Relaxed structures: Pnma TiSi(210) on I4/mcm Mo5Ge3(100)

1 cell of TiSi(210) on 1 of Mo5Ge3(100), with [001] along [001]; the film is strained by +0.9% and −0.7% in the plane and +0.2% along its normal. The learned potential PET-MAD placed the film on the substrate, for up to three pairs of terminations. DFT then relaxed up to 6 Å on each side of the interface, with the rest of the substrate held and the rest of the film rigid, and the same atoms of each slab alone.

The interface (18 Ge, 30 Mo, 20 Si and 20 Ti atoms), relaxed in r2SCAN+rVV10:
88
Lattice="4.953 0 0 0 9.8316 0 0 0 40.32" pbc="T T F"
Mo 2.479 4.233 6.866
Mo 0.002 5.597 6.865
Ge 0.006 3.061 7.364
Ge 2.48 6.77 7.363
Mo 2.477 2.28 8.488
Mo 0.001 7.553 8.486
Ge 1.24 0 8.942
Ge 3.717 0.003 8.943
Mo 1.242 4.918 9.145
Mo 3.717 4.919 9.145
Mo 0 2.252 9.867
Mo 2.478 7.584 9.867
Ge 2.478 3.252 10.825
Ge 0.004 6.584 10.825
Mo 2.474 0.705 11.346
Mo 0.003 9.127 11.342
Mo 0 4.154 11.802
Mo 2.48 5.678 11.803
Ge 0 1.651 12.396
Ge 2.477 8.18 12.396
Mo 2.477 2.657 13.287
Mo 0 7.174 13.287
Mo 1.238 0 14.047
Mo 3.715 0 14.047
Ge 1.238 4.916 14.047
Ge 3.715 4.916 14.047
Mo 0 2.657 14.808
Mo 2.477 7.174 14.808
Ge 2.477 1.651 15.699
Ge 0 8.18 15.699
Mo 2.463 4.132 16.284
Mo 4.942 5.699 16.285
Mo 0.045 0.68 16.75
Mo 2.436 9.15 16.764
Ge 0.002 3.23 17.29
Ge 2.452 6.595 17.281
Mo 2.477 2.235 18.227
Mo 4.95 7.607 18.188
Mo 1.211 4.913 18.906
Mo 3.669 4.898 18.879
Ge 3.738 9.829 19.043
Mo 0.171 2.119 19.614
Mo 2.381 7.661 19.626
Ge 4.873 6.754 20.591
Ge 1.32 9.796 20.621
Ge 2.475 3.076 20.793
Mo 4.873 4.141 21.108
Mo 2.384 5.732 21.321
Si 4.81 9.075 22.765
Ti 1.034 1.627 22.883
Si 1.121 4.196 23.134
Ti 4.831 6.517 23.172
Ti 2.293 8.577 23.417
Si 3.47 1.062 23.459
Ti 3.579 3.655 23.538
Si 2.45 6.017 23.77
Si 4.905 2.018 25.248
Si 1.013 6.967 25.367
Ti 4.846 9.292 25.411
Ti 1.113 4.366 25.58
Ti 2.362 1.436 25.914
Ti 3.589 6.36 25.995
Si 3.518 3.756 26.119
Si 2.453 8.714 26.053
Si 1.013 9.666 27.718
Si 4.915 4.74 27.783
Ti 4.847 2.167 27.88
Ti 1.087 7.081 27.88
Ti 2.37 4.154 28.382
Ti 3.567 9.07 28.382
Si 2.451 1.577 28.523
Si 3.486 6.493 28.523
Si 0.985 2.506 30.139
Si 4.95 7.421 30.14
Ti 4.821 4.85 30.316
Ti 1.111 9.766 30.315
Ti 3.553 1.914 30.835
Ti 2.382 6.829 30.834
Si 2.392 4.251 30.918
Si 3.543 9.167 30.919
Ti 1.082 2.577 32.639
Ti 4.855 7.493 32.64
Si 4.869 0.26 32.778
Si 1.065 5.175 32.774
Ti 3.591 4.552 33.071
Ti 2.343 9.468 33.072
Si 3.472 2.03 33.501
Si 2.464 6.948 33.498

The strained slab of Pnma TiSi(210) alone (20 Si and 20 Ti atoms), relaxed in r2SCAN+rVV10:
40
Lattice="4.953 0 0 0 9.8316 0 0 0 24" pbc="T T F"
Si 0.955 4.218 6.644
Si 4.935 9.134 6.644
Ti 1.1 1.695 7.041
Ti 4.79 6.611 7.04
Si 3.518 1.076 7.325
Si 2.372 5.992 7.325
Ti 3.53 3.668 7.483
Ti 2.36 8.585 7.483
Si 4.838 2.016 9.189
Si 1.051 6.932 9.189
Ti 1.062 4.347 9.305
Ti 4.827 9.262 9.306
Ti 2.317 1.424 9.796
Ti 3.573 6.34 9.795
Si 3.448 3.762 9.992
Si 2.441 8.677 9.993
Si 4.905 4.716 11.605
Si 0.985 9.633 11.605
Ti 4.824 2.131 11.746
Ti 1.064 7.045 11.746
Ti 2.346 4.118 12.248
Ti 3.544 9.035 12.248
Si 2.428 1.542 12.389
Si 3.464 6.457 12.389
Si 0.962 2.47 14.005
Si 4.927 7.385 14.006
Ti 4.798 4.814 14.182
Ti 1.088 9.73 14.181
Ti 3.53 1.878 14.701
Ti 2.359 6.793 14.7
Si 2.369 4.216 14.784
Si 3.52 9.132 14.785
Ti 1.059 2.541 16.505
Ti 4.832 7.457 16.506
Si 4.846 0.224 16.644
Si 1.042 5.139 16.64
Ti 3.568 4.516 16.937
Ti 2.32 9.432 16.938
Si 3.449 1.994 17.367
Si 2.441 6.913 17.364
